Relaxed structures from a DFT study of these cases:
- the reaction C8H17S* + H* → OctSH at a full inhibitor layer of 1-octanethiol (bound by OctSH + OH* → C8H17S* + H2O; 4.5 per nm²) on amorphous Al2O3 with 7.2 OH per nm²
- the reaction C8H17S* → C8H16 + SH* at a full inhibitor layer of 1-octanethiol (bound by OctSH + OH* → C8H17S* + H2O; 4.5 per nm²) on amorphous Al2O3 with 7.2 OH per nm²

They can include metastable forms and reference structures, such as a clean host or a free molecule. Learned potentials proposed many of the starting structures, and made any amorphous part.

A slab (Al36C40H94O56S5), relaxed in r2SCAN+rVV10 with the first 52 atoms held:
231
Lattice="10.3634 0 0 -0.0736 10.699 0 0 0 37.5" pbc="T T F"
H 0.559 4.656 6
H 9.607 0.713 6.199
H 5.632 10.403 6.731
O 0.467 5.129 6.829
O 9.748 10.666 6.761
H 9.216 6.821 7.071
O 5.081 10.394 7.52
H 5.85 3.325 7.611
H 1.074 0.032 7.696
O 8.667 6.339 7.703
O 9.895 2.857 7.856
O 7.309 9.059 7.923
O 7.394 1.112 8.008
O 5.21 2.731 8.013
O 2.407 3.369 8.13
Al 9.449 4.684 8.081
Al 1.776 5.05 8.104
O 2.843 6.349 8.106
Al 8.641 10.293 8.097
O 1.708 0.529 8.281
Al 1.059 2.227 8.485
Al 5.694 1.061 8.626
O 7.882 4.029 8.639
O 9.609 8.793 8.656
Al 8.473 2.212 8.85
Al 5.698 9.097 8.78
Al 8.071 7.672 8.858
O 3.776 9.044 9.201
Al 3.864 3.176 9.336
O 0.419 4.942 9.326
O 9.387 0.712 9.424
Al 3.141 7.388 9.432
O 4.031 1.361 9.509
O 6.329 7.542 9.528
Al 2.936 10.63 9.5
O 5.972 10.427 9.972
Al 6.879 4.149 10.114
O 0.801 2.328 10.245
O 5.134 4.168 10.174
Al 10.305 8.272 10.16
O 1.593 7.613 10.329
O 9.011 7.104 10.36
O 7.605 2.534 10.503
O 2.728 4.054 10.619
Al 0.226 0.58 10.739
O 4.096 6.629 10.674
Al 0.954 4.024 10.782
O 1.936 10.629 10.955
O 7.274 5.504 11.122
Al 5.875 6.843 11.183
O 9.971 9.604 11.252
Al 4.009 4.947 11.604
Al 8.893 5.905 11.684
Al 5.875 10.148 11.652
O 10.051 4.53 11.907
Al 8.064 1.873 12.09
Al 1.995 7.249 12.069
O 9.742 1.27 12.22
O 6.393 8.502 12.166
O 6.851 0.668 12.537
O 2.471 5.627 12.592
O 5.243 5.976 12.634
O 4.428 10.58 12.649
O 0.353 7.46 12.736
Al 2.575 10.441 12.665
O 4.51 3.617 12.799
Al 10.106 9.12 12.905
O 2.821 8.551 12.977
O 7.726 3.207 13.19
O 2.37 1.443 13.378
O 8.625 5.919 13.433
O 0.928 10.219 13.522
Al 0.43 1.24 13.723
Al 6.087 3.501 13.755
Al 9.502 4.314 13.806
Al 3.593 2.567 13.867
Al 7.049 8.554 13.887
O 8.815 8.567 13.94
Al 5.635 0.419 14.019
O 0.14 2.903 14.234
Al 2.181 5.341 14.319
Al 5.201 6.213 14.353
Al 9.74 6.944 14.443
O 5.225 2.048 14.499
O 0.49 5.514 14.605
Al 2.975 8.249 14.729
O 6.859 10.152 14.741
O 2.781 3.765 14.942
O 3.465 6.528 14.889
O 6.113 7.538 14.869
O 6.11 4.801 14.951
O 9.576 0.821 15.075
O 8.717 4.046 15.527
H 2.189 3.348 15.643
S 3.984 10.064 15.634
Al 9.59 2.522 15.832
Al 8.201 10.602 15.803
O 8.638 6.68 15.949
S 0.98 8.315 15.853
Al 7.531 5.243 16.029
H 8.368 7.546 16.336
H 1.159 6.154 16.865
H 4.985 8.249 16.869
O 8.443 9.23 16.85
C 4.826 9.303 17.094
H 5.814 9.763 17.143
S 7.659 1.672 17.158
S 1.035 2.351 17.21
C 1.301 7.162 17.253
H 9.295 9.223 17.296
H 2.347 7.274 17.549
H 0.75 4.646 17.911
S 6.446 5.215 17.981
H 9.7 7.386 18.088
H 2.965 9.574 18.137
H 4.45 0.97 18.428
C 0.985 3.719 18.43
H 3.131 3.789 18.39
C 0.372 7.417 18.432
C 4.031 9.541 18.37
H 7.172 7.489 18.462
H 0.635 9.574 18.563
H 7.941 10.632 18.747
C 8.259 0.994 18.766
H 9.348 1.093 18.789
C 7.086 6.565 19.043
H 4.181 8.681 19.036
C 4.51 0.108 19.106
H 0.176 3.52 19.133
C 2.331 3.788 19.139
H 0.47 6.568 19.115
C 0.65 8.691 19.219
H 5.563 0.014 19.393
H 8.083 6.305 19.413
H 2.535 5.911 19.459
H 1.67 8.644 19.619
H 6.567 1.933 19.688
H 2.451 2.864 19.713
H 8.294 3.701 19.767
H 5.117 6.908 19.814
H 2.634 0.584 20.033
C 7.593 1.671 19.953
H 9.026 9.027 19.984
C 2.531 4.991 20.057
C 6.129 6.758 20.21
C 3.664 0.367 20.345
C 10.042 8.889 20.374
C 8.272 2.906 20.523
H 3.541 4.923 20.478
H 6.552 8.846 20.536
H 4.334 2.398 20.596
H 0.134 0.288 20.686
H 7.52 0.924 20.755
H 9.311 2.674 20.794
H 0.516 5.288 20.816
H 6.083 5.83 20.793
H 3.536 10.15 20.95
H 10.009 7.969 20.974
C 6.496 7.919 21.124
C 4.188 1.502 21.213
C 1.533 5.142 21.202
C 0.054 10.059 21.274
H 6.486 3.638 21.448
H 1.985 7.222 21.508
H 7.498 7.765 21.542
H 5.184 1.243 21.591
H 1.086 9.924 21.624
C 7.506 3.372 21.753
H 1.498 4.213 21.785
H 4.492 8.25 21.822
H 8.226 5.401 21.852
H 2.265 2.039 22.024
C 1.907 6.307 22.112
H 8.468 10.372 22.134
C 5.491 8.098 22.252
C 3.282 1.84 22.388
H 7.396 2.521 22.44
H 3.834 3.909 22.532
C 8.119 4.532 22.516
H 2.915 6.133 22.512
C 9.5 10.226 22.475
H 5.93 10.174 22.614
H 10.016 1.606 22.787
H 9.134 4.271 22.842
H 5.425 7.167 22.83
H 10.31 6.767 22.888
H 3.195 0.966 23.048
H 9.491 9.295 23.057
C 3.775 3.036 23.193
C 5.811 9.25 23.195
C 0.952 6.557 23.271
C 9.977 0.684 23.381
H 6.248 5.129 23.388
H 4.801 2.85 23.529
H 1.487 8.617 23.556
H 0.635 0.517 23.743
C 7.271 4.911 23.724
H 6.777 9.072 23.683
H 7.921 6.952 23.831
H 3.77 9.613 23.751
H 0.859 5.645 23.874
H 1.853 3.505 24.079
H 8.01 1.049 24.222
C 1.414 7.705 24.161
C 4.734 9.452 24.249
C 2.89 3.353 24.39
H 7.185 4.042 24.39
C 7.808 6.097 24.51
H 2.433 7.496 24.506
H 5.17 0.835 24.638
C 9.035 0.877 24.561
H 4.616 8.526 24.826
H 3.218 4.255 24.911
H 8.815 5.863 24.87
H 2.896 2.53 25.109
H 9.857 8.194 25.052
H 9.332 1.73 25.176
C 5.001 10.602 25.208
H 8.947 10.69 25.202
H 5.907 6.721 25.337
C 0.515 7.96 25.363
C 6.918 6.486 25.68
H 5.967 10.447 25.703
H 3.003 0.195 25.773
H 0.465 7.081 26.01
H 0.881 8.796 25.963
H 7.303 7.362 26.208
C 3.975 0.044 26.252
H 6.839 5.669 26.402
H 4.152 0.886 26.923
H 3.826 9.838 26.861

A slab (Al36C40H94O56S5), relaxed in r2SCAN+rVV10 with the first 52 atoms held:
231
Lattice="10.3634 0 0 -0.0736 10.699 0 0 0 37.5" pbc="T T F"
H 0.559 4.656 6
H 9.607 0.713 6.199
H 5.632 10.403 6.731
O 0.467 5.129 6.829
O 9.748 10.666 6.761
H 9.216 6.821 7.071
O 5.081 10.394 7.52
H 5.85 3.325 7.611
H 1.074 0.032 7.696
O 8.667 6.339 7.703
O 9.895 2.857 7.856
O 7.309 9.059 7.923
O 7.394 1.112 8.008
O 5.21 2.731 8.013
O 2.407 3.369 8.13
Al 9.449 4.684 8.081
Al 1.776 5.05 8.104
O 2.843 6.349 8.106
Al 8.641 10.293 8.097
O 1.708 0.529 8.281
Al 1.059 2.227 8.485
Al 5.694 1.061 8.626
O 7.882 4.029 8.639
O 9.609 8.793 8.656
Al 8.473 2.212 8.85
Al 5.698 9.097 8.78
Al 8.071 7.672 8.858
O 3.776 9.044 9.201
Al 3.864 3.176 9.336
O 0.419 4.942 9.326
O 9.387 0.712 9.424
Al 3.141 7.388 9.432
O 4.031 1.361 9.509
O 6.329 7.542 9.528
Al 2.936 10.63 9.5
O 5.972 10.427 9.972
Al 6.879 4.149 10.114
O 0.801 2.328 10.245
O 5.134 4.168 10.174
Al 10.305 8.272 10.16
O 1.593 7.613 10.329
O 9.011 7.104 10.36
O 7.605 2.534 10.503
O 2.728 4.054 10.619
Al 0.226 0.58 10.739
O 4.096 6.629 10.674
Al 0.954 4.024 10.782
O 1.936 10.629 10.955
O 7.274 5.504 11.122
Al 5.875 6.843 11.183
O 9.971 9.604 11.252
Al 4.009 4.947 11.604
Al 8.894 5.905 11.684
Al 5.875 10.148 11.651
O 10.051 4.53 11.907
Al 8.064 1.873 12.089
Al 1.994 7.248 12.069
O 9.742 1.27 12.22
O 6.393 8.502 12.166
O 6.851 0.669 12.538
O 2.47 5.627 12.592
O 5.243 5.976 12.634
O 4.427 10.581 12.649
O 0.351 7.458 12.734
Al 2.574 10.441 12.665
O 4.51 3.616 12.798
Al 10.105 9.119 12.905
O 2.82 8.551 12.977
O 7.727 3.208 13.189
O 2.369 1.443 13.378
O 8.624 5.917 13.433
O 0.926 10.218 13.522
Al 0.429 1.239 13.723
Al 6.087 3.502 13.754
Al 9.499 4.311 13.805
Al 3.593 2.567 13.866
Al 7.048 8.555 13.889
O 8.814 8.565 13.938
Al 5.636 0.419 14.019
O 0.139 2.902 14.237
Al 2.18 5.341 14.318
Al 5.2 6.213 14.353
Al 9.738 6.942 14.443
O 5.225 2.048 14.498
O 0.488 5.512 14.605
Al 2.973 8.25 14.728
O 6.857 10.152 14.744
O 2.782 3.765 14.941
O 6.111 4.801 14.949
O 3.464 6.528 14.888
O 6.111 7.539 14.869
O 9.573 0.821 15.077
O 8.716 4.043 15.529
H 2.191 3.35 15.644
S 3.979 10.068 15.63
Al 9.591 2.521 15.835
Al 8.199 10.602 15.807
O 8.636 6.678 15.947
S 0.98 8.312 15.855
Al 7.53 5.242 16.027
H 8.367 7.544 16.334
H 1.161 6.146 16.856
H 4.983 8.259 16.871
O 8.443 9.227 16.85
C 4.815 9.312 17.096
S 7.663 1.669 17.172
S 1.036 2.355 17.213
C 1.301 7.153 17.249
H 5.799 9.78 17.152
H 9.299 9.218 17.288
H 2.346 7.265 17.548
H 0.728 4.645 17.918
S 6.44 5.22 17.975
H 9.697 7.376 18.077
H 2.945 9.566 18.127
H 4.397 0.979 18.418
C 0.975 3.72 18.436
H 3.12 3.811 18.394
C 0.367 7.4 18.426
C 4.01 9.545 18.366
H 7.157 7.497 18.451
H 0.633 9.555 18.582
C 8.264 0.986 18.778
H 9.352 1.091 18.804
H 7.952 10.622 18.755
C 7.073 6.575 19.034
H 4.167 8.69 19.036
C 4.471 0.12 19.098
H 0.168 3.511 19.14
C 2.321 3.8 19.144
H 0.458 6.545 19.102
C 0.643 8.665 19.228
H 5.526 0.042 19.382
H 8.068 6.321 19.409
H 2.512 5.924 19.472
H 1.659 8.613 19.635
H 6.563 1.904 19.704
H 2.449 2.876 19.714
H 8.281 3.687 19.77
H 5.097 6.908 19.79
H 2.595 0.59 20.032
C 7.593 1.654 19.968
H 9.011 8.989 19.973
C 2.512 5.002 20.066
C 6.106 6.766 20.193
C 3.626 0.373 20.34
C 10.022 8.847 20.374
C 8.257 2.899 20.533
H 3.522 4.937 20.488
H 6.514 8.86 20.517
H 4.309 2.4 20.59
H 0.098 0.243 20.725
H 7.53 0.908 20.772
H 9.295 2.677 20.815
H 0.495 5.293 20.822
H 6.063 5.841 20.78
H 3.501 10.154 20.942
H 9.983 7.918 20.96
C 6.458 7.933 21.106
C 4.156 1.506 21.208
C 1.512 5.143 21.209
C 0.017 10.004 21.297
H 6.461 3.635 21.435
H 1.964 7.219 21.54
H 7.457 7.786 21.535
H 5.15 1.241 21.586
H 1.044 9.871 21.661
C 7.479 3.373 21.751
H 1.474 4.208 21.784
H 8.201 5.403 21.835
H 4.445 8.252 21.78
H 2.239 2.065 22.02
C 1.883 6.297 22.134
H 8.412 10.274 22.126
C 5.439 8.106 22.223
C 3.254 1.854 22.383
H 7.364 2.529 22.446
H 3.83 3.916 22.52
C 8.083 4.543 22.509
H 2.888 6.119 22.537
C 9.44 10.142 22.485
H 5.866 10.182 22.6
H 9.908 1.526 22.833
H 9.094 4.283 22.849
H 5.371 7.173 22.797
H 10.282 6.756 22.901
H 3.157 0.983 23.044
H 9.435 9.203 23.054
C 3.765 3.046 23.184
C 5.736 9.256 23.175
C 0.92 6.535 23.29
C 9.875 0.595 23.413
H 6.203 5.15 23.353
H 4.792 2.848 23.512
H 1.467 8.587 23.611
C 7.223 4.939 23.702
H 6.692 9.078 23.684
H 3.683 9.615 23.683
H 0.528 0.444 23.798
H 7.862 6.986 23.79
H 0.817 5.615 23.877
H 1.857 3.539 24.085
H 7.883 0.924 24.208
C 1.382 7.666 24.201
C 4.634 9.445 24.205
C 2.895 3.378 24.387
H 7.132 4.079 24.38
C 7.751 6.137 24.476
C 8.899 0.749 24.572
H 5.068 0.82 24.641
H 2.396 7.443 24.551
H 8.757 5.913 24.843
H 4.499 8.511 24.763
H 3.238 4.281 24.898
H 2.901 2.56 25.111
H 9.823 8.162 25.083
H 9.171 1.585 25.221
H 8.801 10.543 25.186
C 4.872 10.578 25.191
H 5.844 6.765 25.29
C 0.475 7.91 25.399
C 6.853 6.532 25.639
H 2.855 0.179 25.682
H 5.817 10.409 25.719
H 0.409 7.021 26.031
H 0.845 8.732 26.016
C 3.807 0.008 26.194
H 7.235 7.411 26.165
H 6.769 5.718 26.364
H 3.627 9.79 26.78
H 3.965 0.833 26.89

A slab (Al36C32H76O56S4), relaxed in r2SCAN+rVV10 with the first 52 atoms held:
204
Lattice="10.3634 0 0 -0.0736 10.699 0 0 0 37.5" pbc="T T F"
H 0.559 4.656 6
H 9.607 0.713 6.199
H 5.632 10.403 6.731
O 0.467 5.129 6.829
O 9.748 10.666 6.761
H 9.216 6.821 7.071
O 5.081 10.394 7.52
H 5.85 3.325 7.611
H 1.074 0.032 7.696
O 8.667 6.339 7.703
O 9.895 2.857 7.856
O 7.309 9.059 7.923
O 7.394 1.112 8.008
O 5.21 2.731 8.013
O 2.407 3.369 8.13
Al 9.449 4.684 8.081
Al 1.776 5.05 8.104
O 2.843 6.349 8.106
Al 8.641 10.293 8.097
O 1.708 0.529 8.281
Al 1.059 2.227 8.485
Al 5.694 1.061 8.626
O 7.882 4.029 8.639
O 9.609 8.793 8.656
Al 8.473 2.212 8.85
Al 5.698 9.097 8.78
Al 8.071 7.672 8.858
O 3.776 9.044 9.201
Al 3.864 3.176 9.336
O 0.419 4.942 9.326
O 9.387 0.712 9.424
Al 3.141 7.388 9.432
O 4.031 1.361 9.509
O 6.329 7.542 9.528
Al 2.936 10.63 9.5
O 5.972 10.427 9.972
Al 6.879 4.149 10.114
O 0.801 2.328 10.245
O 5.134 4.168 10.174
Al 10.305 8.272 10.16
O 1.593 7.613 10.329
O 9.011 7.104 10.36
O 7.605 2.534 10.503
O 2.728 4.054 10.619
Al 0.226 0.58 10.739
O 4.096 6.629 10.674
Al 0.954 4.024 10.782
O 1.936 10.629 10.955
O 7.274 5.504 11.122
Al 5.875 6.843 11.183
O 9.971 9.604 11.252
Al 4.009 4.947 11.604
Al 5.842 10.072 11.638
Al 8.89 5.928 11.683
O 10.1 4.61 11.933
Al 8.03 1.752 12.061
Al 2.014 7.278 12.085
O 9.733 1.26 12.191
O 6.379 8.436 12.19
O 6.867 0.523 12.532
O 2.509 5.67 12.599
O 5.236 5.977 12.624
O 4.402 10.554 12.598
O 4.544 3.538 12.697
Al 2.557 10.485 12.669
O 0.4 7.568 12.787
Al 10.122 9.213 12.915
O 2.817 8.591 12.991
O 2.302 1.517 13.284
O 7.632 2.838 13.426
O 8.734 6.068 13.43
O 0.935 10.279 13.577
Al 0.436 1.312 13.708
Al 5.973 3.387 13.785
Al 3.505 2.64 13.86
Al 9.813 4.602 13.873
Al 7.104 8.467 13.881
Al 5.574 0.356 13.989
O 8.854 8.695 13.986
O -0.017 2.958 14.161
Al 5.196 6.144 14.343
Al 2.334 5.342 14.361
O 5.115 1.962 14.465
Al 9.868 7.115 14.474
O 0.648 5.686 14.616
Al 2.941 8.281 14.739
O 6.732 10.001 14.757
O 9.374 0.874 14.882
O 2.876 3.837 14.886
O 6.048 4.711 14.898
O 3.55 6.626 14.896
O 6.473 7.197 14.863
Al 8.712 2.596 14.971
O 8.671 4.322 15.343
S 3.876 10.146 15.52
Al 7.47 5.622 15.74
Al 8.122 10.577 15.712
O 8.837 6.84 15.975
S 1.056 8.319 16.003
H 8.594 7.691 16.394
S 7.263 1.782 16.688
H 1.102 6.054 16.849
O 8.572 9.437 16.93
H 9.505 9.428 17.168
C 4.458 9.797 17.23
H 3.824 1.806 17.303
C 1.333 7.017 17.3
H 5.508 10.091 17.259
H 4.41 8.716 17.374
H 2.394 7.043 17.563
H 9.061 2.995 17.736
S 6.403 5.538 17.741
H 2.564 10.36 18.042
C 8.459 2.143 18.06
H 7.205 7.806 18.104
H 9.111 1.281 18.212
H 9.772 7.27 18.205
C 3.62 10.555 18.244
C 3.937 1.357 18.298
C 0.454 7.262 18.518
H 4.975 1.543 18.594
H 3.35 4.06 18.613
H 0.923 9.357 18.589
C 6.948 6.966 18.752
H 1.963 1.968 18.911
H 6.816 3.112 19.008
H 0.563 6.389 19.174
H 4.914 7.523 19.165
H 3.829 10.124 19.23
C 2.994 2.039 19.283
C 7.683 2.522 19.314
H 7.847 6.695 19.314
C 0.789 8.527 19.292
C 3.344 3.496 19.553
H 9.029 4.145 19.661
C 5.851 7.39 19.719
H 6.36 9.474 19.72
H 7.313 1.62 19.816
H 1.759 8.405 19.792
H 9.182 9.23 19.765
H 4.374 3.552 19.931
H 1.393 4.215 20.134
H 2.97 6.18 20.094
H 3.01 1.488 20.235
C 8.513 3.383 20.26
C 10.091 8.936 20.303
H 5.655 6.582 20.432
C 6.187 8.679 20.459
H 0.689 0.18 20.566
C 2.405 4.157 20.556
H 6.866 4.646 20.748
H 9.295 2.793 20.754
H 9.811 8.078 20.927
H 5.37 0.518 20.97
C 2.866 5.545 20.983
H 7.135 8.566 20.999
H 4.115 9.017 20.969
C 0.202 10.077 21.193
C 7.65 4.102 21.289
H 2.32 3.521 21.449
H 3.873 5.465 21.408
C 5.103 9.132 21.434
H 8.768 0.404 21.474
H 9.021 5.733 21.463
H 0.929 6.318 21.586
H 1.037 9.721 21.81
H 7.133 3.377 21.928
C 5.288 10.582 21.867
C 1.938 6.208 21.991
C 8.448 5.082 22.136
C 9.483 10.656 22.093
H 4.5 2.461 22.235
H 6.352 0.002 22.326
H 2.294 7.202 22.274
H 5.091 8.473 22.311
H 3.304 0.266 22.375
H 6.859 6.495 22.426
H 0.234 1.793 22.497
H 9.192 4.541 22.735
H 9.001 9.849 22.66
C 4.297 0.405 22.823
H 1.858 5.609 22.902
C 7.59 5.956 23.041
C 10.096 0.999 23.065
C 4.494 1.878 23.165
H 9.069 7.506 23.155
H 8.248 2.096 23.35
H 5.486 2.011 23.61
H 0.509 0.538 23.686
H 2.435 2.347 23.664
H 7.007 5.327 23.725
H 4.229 10.507 23.744
C 8.408 6.963 23.841
H 6.938 8.553 23.922
C 9.016 1.602 23.951
C 3.431 2.429 24.105
H 3.607 3.482 24.336
H 8.521 0.828 24.544
H 9.068 6.428 24.532
H 9.425 2.341 24.642
C 7.547 7.958 24.608
H 3.417 1.878 25.049
H 8.154 8.648 25.196
H 6.867 7.446 25.292

A slab (Al36C32H78O56S5), relaxed in r2SCAN+rVV10 with the first 52 atoms held:
207
Lattice="10.3634 0 0 -0.0736 10.699 0 0 0 37.5" pbc="T T F"
H 0.559 4.656 6
H 9.607 0.713 6.199
H 5.632 10.403 6.731
O 0.467 5.129 6.829
O 9.748 10.666 6.761
H 9.216 6.821 7.071
O 5.081 10.394 7.52
H 5.85 3.325 7.611
H 1.074 0.032 7.696
O 8.667 6.339 7.703
O 9.895 2.857 7.856
O 7.309 9.059 7.923
O 7.394 1.112 8.008
O 5.21 2.731 8.013
O 2.407 3.369 8.13
Al 9.449 4.684 8.081
Al 1.776 5.05 8.104
O 2.843 6.349 8.106
Al 8.641 10.293 8.097
O 1.708 0.529 8.281
Al 1.059 2.227 8.485
Al 5.694 1.061 8.626
O 7.882 4.029 8.639
O 9.609 8.793 8.656
Al 8.473 2.212 8.85
Al 5.698 9.097 8.78
Al 8.071 7.672 8.858
O 3.776 9.044 9.201
Al 3.864 3.176 9.336
O 0.419 4.942 9.326
O 9.387 0.712 9.424
Al 3.141 7.388 9.432
O 4.031 1.361 9.509
O 6.329 7.542 9.528
Al 2.936 10.63 9.5
O 5.972 10.427 9.972
Al 6.879 4.149 10.114
O 0.801 2.328 10.245
O 5.134 4.168 10.174
Al 10.305 8.272 10.16
O 1.593 7.613 10.329
O 9.011 7.104 10.36
O 7.605 2.534 10.503
O 2.728 4.054 10.619
Al 0.226 0.58 10.739
O 4.096 6.629 10.674
Al 0.954 4.024 10.782
O 1.936 10.629 10.955
O 7.274 5.504 11.122
Al 5.875 6.843 11.183
O 9.971 9.604 11.252
Al 4.009 4.947 11.604
Al 5.875 10.141 11.649
Al 8.894 5.905 11.684
O 10.044 4.526 11.904
Al 8.066 1.876 12.089
Al 1.991 7.246 12.07
O 9.739 1.27 12.217
O 6.393 8.499 12.166
O 6.849 0.669 12.533
O 2.465 5.623 12.587
O 5.24 5.983 12.636
O 0.342 7.455 12.723
Al 2.572 10.432 12.677
O 4.433 10.568 12.659
O 4.512 3.615 12.797
Al 10.101 9.118 12.903
O 2.813 8.546 12.99
O 7.721 3.202 13.194
O 2.37 1.431 13.387
O 8.613 5.915 13.43
O 0.917 10.218 13.531
Al 0.411 1.236 13.73
Al 6.084 3.504 13.758
Al 9.491 4.31 13.806
Al 3.585 2.568 13.859
Al 7.048 8.556 13.884
O 8.805 8.563 13.925
Al 5.642 0.437 13.994
O 0.131 2.902 14.235
Al 2.168 5.33 14.313
Al 5.19 6.217 14.356
Al 9.732 6.94 14.434
O 5.21 2.043 14.503
O 0.476 5.502 14.587
Al 2.947 8.23 14.747
O 6.835 10.154 14.748
O 2.767 3.755 14.932
O 6.12 4.814 14.934
O 3.454 6.51 14.882
O 6.079 7.568 14.877
O 9.532 0.834 15.068
O 8.712 4.047 15.538
H 2.165 3.304 15.608
Al 9.588 2.526 15.845
S 0.951 8.271 15.825
S 4.043 9.898 15.811
Al 8.167 10.627 15.831
O 8.635 6.692 15.934
H 5.102 9.054 15.911
Al 7.529 5.252 16.033
H 8.41 7.55 16.363
H 0.912 6.13 16.894
O 8.478 9.259 16.854
S 1.094 2.208 17.121
S 7.64 1.703 17.181
C 1.297 7.099 17.209
H 2.382 7.028 17.326
H 9.336 9.279 17.289
H 6.365 7.758 17.549
H 1.14 4.464 18
S 6.48 5.367 17.994
H 3.476 3.366 18.059
H 1.044 9.666 18.25
C 1.359 3.479 18.415
C 6.589 7.15 18.428
H 9.927 7.577 18.384
C 0.652 7.553 18.507
H 7.61 7.389 18.737
C 8.166 1.035 18.823
H 9.259 1.019 18.845
H 7.803 0.009 18.858
C 2.797 3.421 18.916
C 1.166 8.893 19.018
H 3.039 5.537 19.13
H 0.644 3.296 19.217
H 4.6 7.235 19.238
H 2.25 8.823 19.187
H 5.392 9.587 19.222
H 8.369 3.754 19.272
H 0.844 6.777 19.26
H 2.944 2.498 19.49
C 5.622 7.463 19.558
H 6.533 2.056 19.773
C 3.172 4.641 19.751
H 0.892 0.74 20.016
C 7.595 1.866 19.961
H 4.244 4.602 19.97
C 5.709 8.91 20.027
H 9.751 9.387 20.119
C 8.322 3.179 20.203
H 6.757 9.158 20.239
C 0.471 9.336 20.296
H 5.832 6.794 20.4
H 9.353 2.96 20.506
H 8.266 5.946 20.524
H 1.313 4.798 20.848
C 0.958 10.685 20.803
H 7.642 1.257 20.871
H 6.61 4.206 20.988
C 2.392 4.814 21.048
H 2.041 10.641 20.981
H 4.825 0.611 21.08
H 2.544 6.953 21.073
H 0.608 8.576 21.075
H 3.821 8.989 21.069
C 7.656 4.036 21.272
C 4.881 9.171 21.281
C 8.342 5.382 21.463
H 9.414 5.225 21.639
H 0.661 2.527 21.728
H 2.59 3.965 21.713
H 8.057 8.137 21.713
C 2.74 6.115 21.756
C 5.064 10.576 21.835
H 9.605 0.458 21.897
H 6.208 0.053 22.001
H 3.818 6.146 21.957
H 5.161 8.439 22.049
C 0.326 0.439 22.074
H 7.635 3.491 22.225
C 0.782 1.811 22.548
H 6.671 6.243 22.52
C 7.766 6.209 22.608
C 8.309 7.632 22.652
H 9.404 7.6 22.686
H 1.857 1.781 22.757
H 4.231 2.271 22.878
H 0.896 6.256 22.855
H 2.07 8.483 22.914
H 0.413 10.399 22.87
H 3.252 10.645 23.007
C 4.397 0.144 23.137
C 1.973 6.346 23.051
C 4.593 1.569 23.64
H 9.318 2.372 23.566
H 7.975 5.707 23.561
H 5.666 1.767 23.742
C 2.26 7.71 23.667
C 0.027 2.309 23.771
H 2.215 5.554 23.772
C 7.786 8.444 23.829
H 6.696 8.523 23.799
H 8.193 9.458 23.831
H 3.329 7.782 23.901
H 4.667 10.137 23.905
H 0.366 3.301 24.078
H 0.16 1.631 24.619
H 0.367 7.988 24.687
H 8.054 7.975 24.779
H 2.817 1.658 24.884
C 1.437 8.002 24.913
C 3.893 1.834 24.965
H 4.037 2.862 25.3
H 1.676 8.983 25.329
H 4.274 1.17 25.745
H 1.618 7.257 25.691
